Relaxed surfaces of ZnCa2Pd3 (R-3m)

Miller indices refer to the conventional cell with roughly a = 5.6 Å, c = 12.0 Å. A slab's termination, or an adsorbate's site, needn't be the most stable one. Unless it was free, the lattice is the bulk crystal's, which may come from another functional.

A (01-12) slab (16 Ca, 24 Pd and 8 Zn atoms), relaxed in r2SCAN:
48
Lattice="5.2354 0 0 0 11.2035 0 0 0 30.2797" pbc="T T F"
Zn 5.163 0 7.634
Pd 2.454 0 7.742
Ca 1.558 2.735 8.297
Ca 1.558 8.468 8.297
Pd 4.126 1.438 9.448
Pd 4.126 9.766 9.448
Pd 4.113 4.25 9.534
Pd 4.113 6.954 9.534
Ca 1.596 5.602 10.348
Ca 1.584 0 10.388
Pd 0.41 2.794 11.289
Zn 3 2.805 11.331
Pd 0.41 8.41 11.289
Zn 3 8.399 11.331
Ca 4.354 0 12.302
Ca 4.351 5.602 12.29
Pd 1.874 1.412 13.241
Pd 1.865 4.198 13.243
Pd 1.865 7.006 13.243
Pd 1.874 9.792 13.241
Ca 4.615 2.801 14.16
Ca 4.615 8.402 14.16
Zn 0.767 0 15.14
Pd 3.378 0 15.139
Zn 0.75 5.602 15.14
Pd 3.374 5.602 15.14
Ca 2.137 2.801 16.119
Ca 2.137 8.403 16.119
Pd 4.887 1.404 17.037
Pd 4.878 4.19 17.039
Pd 4.878 7.013 17.039
Pd 4.887 9.799 17.037
Ca 2.401 0 17.99
Ca 2.398 5.602 17.978
Zn 3.752 2.797 18.949
Zn 3.752 8.407 18.949
Pd 1.107 2.808 18.991
Pd 1.107 8.396 18.991
Ca 5.156 0 19.932
Ca 5.168 5.602 19.892
Pd 2.639 1.352 20.746
Pd 2.639 9.851 20.746
Pd 2.626 4.164 20.832
Pd 2.626 7.04 20.832
Ca 5.194 2.866 21.982
Ca 5.194 8.337 21.982
Pd 4.298 5.602 22.538
Zn 1.589 5.602 22.646

A (01-12) slab (8 Ca, 12 Pd and 4 Zn atoms), relaxed in r2SCAN with the first 9 atoms held:
24
Lattice="5.2354 0 0 0 5.6018 0 0 0 29.3068" pbc="T T F"
Ca 4.376 0 12.298
Pd 1.878 1.4 13.232
Pd 1.878 4.201 13.232
Ca 4.614 2.801 14.167
Zn 0.758 0 15.14
Pd 3.376 0 15.14
Ca 2.138 2.801 16.113
Pd 4.874 1.4 17.047
Pd 4.874 4.201 17.047
Zn 5.203 0 7.628
Pd 2.499 0 7.722
Ca 1.63 2.801 8.173
Pd 4.155 1.413 9.465
Pd 4.155 4.189 9.465
Ca 1.598 0 10.347
Pd 0.408 2.801 11.302
Zn 3.011 2.801 11.327
Ca 2.388 0 17.984
Pd 1.088 2.801 19.006
Zn 3.738 2.801 18.953
Ca 5.14 0 19.89
Pd 2.642 1.363 20.776
Pd 2.642 4.239 20.776
Ca 0.009 2.801 21.846

A (10-11) slab (12 Ca, 18 Pd and 6 Zn atoms), relaxed in r2SCAN:
36
Lattice="5.2354 0 0 -0.7583 9.4654 0 0 0 28.5663" pbc="T T F"
Pd 3.336 5.476 7.672
Ca 0.693 3.946 8.006
Ca 2.943 8.376 8.1
Zn 2.207 1.407 9.725
Pd 4.842 1.371 9.776
Pd 3.304 3.765 9.78
Pd 1.846 6.134 9.847
Zn 4.484 6.167 9.808
Pd 0.338 8.552 9.831
Ca 0.614 3.692 11.407
Ca 2.853 8.459 11.464
Pd 3.349 2.124 12.013
Pd 0.357 6.864 12.053
Ca 0.855 0.552 12.593
Ca 3.089 5.269 12.598
Pd 3.358 0.469 14.283
Pd 1.863 2.835 14.269
Zn 4.483 2.832 14.266
Pd 0.361 5.201 14.283
Zn 1.475 7.571 14.301
Pd 4.094 7.568 14.297
Ca 0.625 0.386 15.973
Ca 2.868 5.133 15.968
Pd 0.365 3.539 16.513
Pd 2.608 8.279 16.553
Ca 3.104 1.943 17.103
Ca 0.109 6.711 17.159
Pd 0.384 1.851 18.735
Pd 4.111 4.269 18.719
Zn 1.474 4.236 18.758
Pd 2.653 6.637 18.786
Pd 1.116 9.032 18.79
Zn 3.751 8.995 18.841
Ca 3.015 2.026 20.467
Ca 0.03 6.456 20.56
Pd 2.621 4.927 20.895

A (0001) slab (16 Ca, 24 Pd and 8 Zn atoms), relaxed in r2SCAN:
48
Lattice="5.6018 0 0 0 9.7025 0 0 0 31.4881" pbc="T T F"
Zn 0 0.002 7.683
Ca 2.801 1.714 7.964
Ca 0 6.417 8.046
Pd 0 1.681 9.536
Pd 1.411 4.067 9.613
Pd 4.19 4.067 9.613
Pd 2.801 6.441 9.634
Pd 1.429 8.853 9.563
Pd 4.173 8.853 9.563
Ca 2.801 1.619 11.137
Ca 0 6.462 11.175
Zn 0 3.234 11.625
Zn 2.801 8.086 11.634
Ca 0 0.006 12.036
Ca 2.801 4.846 12.105
Pd 1.403 2.425 13.684
Pd 4.199 2.425 13.684
Pd 0 4.847 13.696
Pd 1.407 7.275 13.707
Pd 4.194 7.275 13.707
Pd 2.801 9.696 13.696
Ca 0 9.697 15.223
Ca 2.801 4.857 15.262
Zn 2.801 1.618 15.736
Zn 0 6.467 15.752
Ca 0 3.229 16.226
Ca 2.801 8.091 16.265
Pd 1.394 0.811 17.781
Pd 4.208 0.811 17.781
Pd 2.801 3.238 17.792
Pd 1.398 5.661 17.804
Pd 4.203 5.661 17.804
Pd 0 8.092 17.792
Ca 0 3.239 19.383
Ca 2.801 8.079 19.452
Zn 0 -0.001 19.854
Zn 2.801 4.852 19.863
Ca 2.801 1.623 20.313
Ca 0 6.466 20.351
Pd 0 1.645 21.854
Pd 1.39 4.018 21.876
Pd 4.212 4.018 21.876
Pd 1.372 8.935 21.925
Pd 4.23 8.935 21.925
Pd 2.801 6.405 21.952
Ca 2.801 1.668 23.442
Ca 0 6.372 23.524
Zn 2.801 8.084 23.806

A (20-25) slab (24 Ca, 36 Pd and 12 Zn atoms), relaxed in r2SCAN:
72
Lattice="11.2035 0 0 -2.8009 11.5401 0 0 0 25.4044" pbc="T T F"
Zn 0.001 0.211 7.619
Ca -0.001 4.784 7.808
Ca 5.604 4.809 7.826
Pd 0.012 7.819 8.484
Pd 5.591 7.825 8.499
Pd 1.438 2.106 8.561
Pd 4.216 2.139 8.643
Pd 6.987 2.139 8.64
Pd 9.766 2.106 8.558
Ca 0.11 10.831 8.74
Ca 5.491 10.834 8.738
Ca 8.402 8.571 9.035
Ca 2.802 8.405 9.097
Zn 2.8 4.102 9.31
Zn 8.404 4.102 9.305
Pd -0.002 0.254 10.102
Pd 5.604 0.251 10.06
Pd -1.375 6.053 10.146
Pd 1.358 6.03 10.178
Pd 4.244 6.032 10.188
Pd 6.977 6.055 10.157
Ca -0.002 3.242 10.824
Ca 5.603 3.277 10.854
Zn -0.005 8.165 10.94
Zn 5.606 8.165 10.955
Ca 2.814 1.419 11.213
Ca 8.39 1.422 11.213
Pd 1.416 10.162 11.744
Pd 4.185 10.162 11.747
Pd -1.405 10.168 11.762
Pd 7.008 10.166 11.765
Pd 2.798 4.393 11.91
Pd 8.406 4.396 11.896
Ca 2.802 7.379 12.415
Ca 8.402 7.383 12.367
Zn 0.001 0.665 12.712
Zn 5.601 0.678 12.692
Ca -0.001 5.504 12.99
Ca 5.602 5.501 13.037
Pd 0.003 8.49 13.494
Pd 5.598 8.487 13.509
Pd 4.206 2.715 13.642
Pd 6.997 2.717 13.639
Pd 1.384 2.721 13.66
Pd 9.819 2.722 13.657
Ca -0.013 11.464 14.192
Ca 5.615 11.462 14.192
Zn 8.398 4.719 14.45
Zn 2.806 4.718 14.465
Ca 2.803 9.641 14.58
Ca 8.402 9.606 14.551
Pd 7.028 6.829 15.247
Pd -1.443 6.852 15.217
Pd 1.443 6.853 15.227
Pd -0.002 1.092 15.344
Pd 5.604 1.09 15.303
Pd 4.176 6.83 15.258
Zn 0.001 8.782 16.094
Zn 5.601 8.781 16.1
Ca -0.001 4.478 16.308
Ca 5.603 4.312 16.37
Ca 8.513 2.05 16.667
Ca 2.691 2.052 16.665
Pd -1.416 10.745 16.762
Pd 7.017 10.745 16.764
Pd 1.363 10.777 16.843
Pd 4.239 10.777 16.846
Pd 2.789 5.064 16.92
Pd 8.414 5.058 16.905
Ca 2.802 8.099 17.596
Ca 8.401 8.074 17.578
Zn 5.601 1.132 17.785

A (11-23) slab (20 Ca, 30 Pd and 10 Zn atoms), relaxed in r2SCAN:
60
Lattice="9.4958 0 0 2.4685 10.1758 0 0 0 26.5989" pbc="T T F"
Pd 3.477 5.648 7.838
Ca 8.143 4.151 8.267
Ca 9.335 9.07 8.252
Ca 2.113 3.126 8.579
Ca 3.34 8.343 8.612
Zn 5.773 6.316 8.715
Zn 4.644 1.18 8.759
Pd 9.346 1.199 8.778
Pd 5.185 3.789 8.804
Pd 10.534 6.264 8.754
Pd 6.381 8.954 8.857
Pd 6.862 1.779 9.844
Pd 8.016 6.848 9.831
Ca 2.088 0.356 10.719
Ca 3.292 5.443 10.673
Pd 10.916 9.988 10.931
Pd 4.325 2.38 10.995
Zn 9.116 2.412 10.98
Pd 9.639 4.924 10.967
Pd 5.535 7.494 11.012
Zn 10.31 7.494 10.963
Ca 6.535 4.448 11.257
Ca 7.781 9.53 11.278
Pd 1.863 3.014 12.137
Pd 3.078 8.091 12.149
Ca 6.686 1.581 13.02
Ca 7.906 6.651 13.028
Pd 3.504 1.063 13.299
Zn 4.127 3.608 13.287
Pd 8.884 3.603 13.314
Pd 4.738 6.151 13.299
Zn 5.349 8.695 13.312
Pd 10.088 8.7 13.285
Ca 0.321 0.545 13.579
Ca 1.57 5.652 13.571
Pd 6.398 4.212 14.45
Pd 7.613 9.288 14.462
Ca 1.694 2.772 15.321
Ca 2.941 7.854 15.342
Pd 3.941 4.809 15.587
Zn 8.662 4.809 15.636
Pd 9.333 7.379 15.632
Pd 5.151 9.922 15.604
Zn 9.855 9.891 15.619
Pd 8.055 2.315 15.668
Ca 4.919 1.771 15.88
Ca 6.184 6.859 15.925
Pd 0.146 0.348 16.755
Pd 1.459 5.454 16.768
Pd 3.095 3.349 17.742
Zn 2.363 0.947 17.84
Pd 7.157 0.928 17.821
Pd 8.438 6.039 17.845
Pd 4.291 8.514 17.795
Zn 3.703 5.987 17.884
Ca 6.136 3.96 17.987
Ca 7.363 9.177 18.02
Ca 9.636 3.232 18.347
Ca 10.829 8.152 18.332
Pd 5.999 6.655 18.761

A (01-15) slab (20 Ca, 30 Pd and 10 Zn atoms), relaxed in r2SCAN:
60
Lattice="9.4958 0 0 -3.3046 10.7051 0 0 0 26.0264" pbc="T T F"
Pd 1.869 3.507 7.82
Ca 6.784 2.108 8.13
Ca 5.062 7.398 8.175
Ca 3.142 0.992 8.618
Ca 1.475 6.295 8.606
Zn 4.103 4.192 8.654
Zn 2.512 9.576 8.683
Pd 0.188 1.551 8.778
Pd -0.628 4.168 8.777
Pd -1.512 6.904 8.808
Pd -2.305 9.5 8.81
Pd 6.373 4.869 9.665
Pd 4.737 10.28 9.71
Ca -0.053 8.774 10.52
Ca 1.627 3.434 10.593
Pd 5.521 0.284 10.746
Pd 3.067 8.224 10.732
Pd 4.744 2.886 10.767
Pd 3.893 5.64 10.76
Zn 0.827 0.256 10.856
Zn -0.844 5.598 10.853
Ca 7.906 2.432 11.101
Ca 6.24 7.797 11.113
Pd 3.101 0.953 11.899
Pd 1.441 6.309 11.891
Ca 6.075 4.801 12.644
Ca 4.428 10.167 12.683
Pd 0.611 1.65 13.025
Zn 5.361 1.644 13.017
Pd -0.219 4.329 13.013
Pd -1.049 7.009 13.002
Zn 3.697 7.014 13.009
Pd -1.871 9.682 13.013
Ca 1.325 9.197 13.344
Ca 2.982 3.858 13.382
Pd 7.617 2.35 14.136
Pd 5.957 7.706 14.127
Ca 2.817 0.862 14.914
Ca 1.151 6.226 14.926
Zn 0.406 3.061 15.174
Zn -1.265 8.403 15.171
Pd 5.99 0.434 15.294
Pd 5.164 3.019 15.267
Pd 4.314 5.773 15.26
Pd 3.536 8.375 15.281
Ca 7.431 5.225 15.434
Ca 5.806 10.59 15.506
Pd 1.016 9.084 16.316
Pd 2.685 3.79 16.362
Pd 1.074 1.754 17.219
Pd 0.19 4.491 17.25
Pd -0.626 7.108 17.248
Pd -1.438 9.864 17.216
Zn 3.241 9.788 17.343
Ca 7.582 2.364 17.421
Zn 4.955 4.466 17.372
Ca 5.916 7.666 17.408
Ca 3.996 1.261 17.852
Ca 2.274 6.551 17.896
Pd 7.189 5.151 18.207

A (02-21) slab (20 Ca, 30 Pd and 10 Zn atoms), relaxed in r2SCAN:
60
Lattice="8.8465 0 0 3.5472 10.6272 0 0 0 26.9208" pbc="T T F"
Zn 3.58 10.626 7.704
Ca 5.893 3.883 8.217
Ca 7.633 9.323 8.171
Pd 6.72 0.712 8.724
Pd 8.403 6.048 8.748
Ca 9.121 2.959 8.807
Ca 10.815 8.117 8.813
Pd 2.179 0.729 8.869
Pd 3.155 3.442 8.933
Pd 4 5.98 8.918
Pd 4.856 8.75 8.861
Zn 4.462 1.455 9.865
Zn 6.228 6.791 9.858
Ca 8.674 0.061 10.775
Ca 10.473 5.367 10.794
Pd 6.64 2.235 11.048
Pd 7.531 4.847 11.041
Pd 8.426 7.55 11.033
Pd 9.278 10.169 11.045
Pd 2.212 2.21 11.14
Pd 3.991 7.531 11.124
Ca 4.585 4.379 11.378
Ca 6.341 9.693 11.367
Zn 8.841 2.951 12.262
Zn 10.618 8.274 12.251
Ca 6.069 6.836 13.15
Ca 4.296 1.516 13.152
Pd 1.325 1.034 13.46
Pd 2.215 3.691 13.47
Pd 6.641 3.704 13.464
Pd 3.098 6.348 13.46
Pd 3.982 9.005 13.451
Pd 8.402 8.991 13.457
Ca 7.201 0.553 13.769
Ca 8.974 5.859 13.771
Zn 4.425 4.422 14.67
Zn 6.202 9.744 14.659
Ca 10.458 8.317 15.543
Ca 8.702 3.003 15.554
Pd 2.206 5.165 15.797
Pd 3.985 10.485 15.781
Pd 5.766 2.526 15.876
Pd 6.618 5.145 15.887
Pd 7.512 7.849 15.88
Pd 8.403 10.46 15.873
Ca 2.822 2.007 16.146
Ca 4.57 7.328 16.127
Zn 7.034 0.613 17.056
Zn 8.816 5.904 17.063
Pd 11.043 6.716 18.003
Pd 11.888 9.254 17.988
Pd 0.47 1.339 18.052
Pd 1.341 3.946 18.06
Ca 4.228 4.579 18.108
Ca 5.922 9.737 18.114
Pd 4.776 1.357 18.197
Pd 6.64 6.647 18.173
Ca 7.411 3.373 18.75
Ca 9.15 8.813 18.704
Zn 2.617 2.07 19.217

A (11-26) slab (14 Ca, 21 Pd and 7 Zn atoms), relaxed in r2SCAN with the first 16 atoms held:
42
Lattice="7.6674 0 0 3.5748 8.7972 0 0 0 26.631" pbc="T T F"
Ca 11.173 8.765 11.267
Pd 2.823 1.313 11.657
Zn 4.61 5.712 11.657
Ca 5.715 2.659 12.047
Pd 2.823 3.989 12.486
Pd 8.444 8.387 12.486
Ca 7.598 5.318 12.926
Zn 1.036 2.265 13.316
Pd 2.823 6.664 13.316
Ca 5.715 8.009 13.705
Pd 6.916 0.542 14.145
Pd 4.869 4.941 14.145
Ca 4.024 1.872 14.584
Pd 6.916 3.217 14.974
Zn 8.703 7.616 14.974
Ca 2.14 4.563 15.364
Pd 9.848 5.559 7.792
Ca 7.111 6.617 7.907
Ca 1.371 0.74 8.545
Zn 8.241 3.79 8.47
Pd 9.927 8.171 8.578
Ca 3.841 3.581 9.188
Pd 4.369 6.574 9.201
Pd 6.456 2.026 9.298
Zn 4.541 0.4 9.973
Pd 6.435 4.773 10.051
Ca 9.304 6.063 10.461
Pd 8.522 3.013 10.847
Pd 6.417 7.452 10.776
Pd 1.208 1.511 15.814
Pd 6.868 5.919 15.765
Ca 3.957 7.303 16.232
Zn 5.162 4.173 16.574
Pd 6.882 8.523 16.606
Pd 3.306 2.515 17.396
Pd 8.919 6.702 17.367
Ca 5.818 0.94 17.635
Ca 8.213 3.679 18.094
Pd 3.344 5.186 18.063
Zn 1.616 0.711 18.161
Ca 6.165 6.491 18.741
Pd 5.444 3.623 18.942
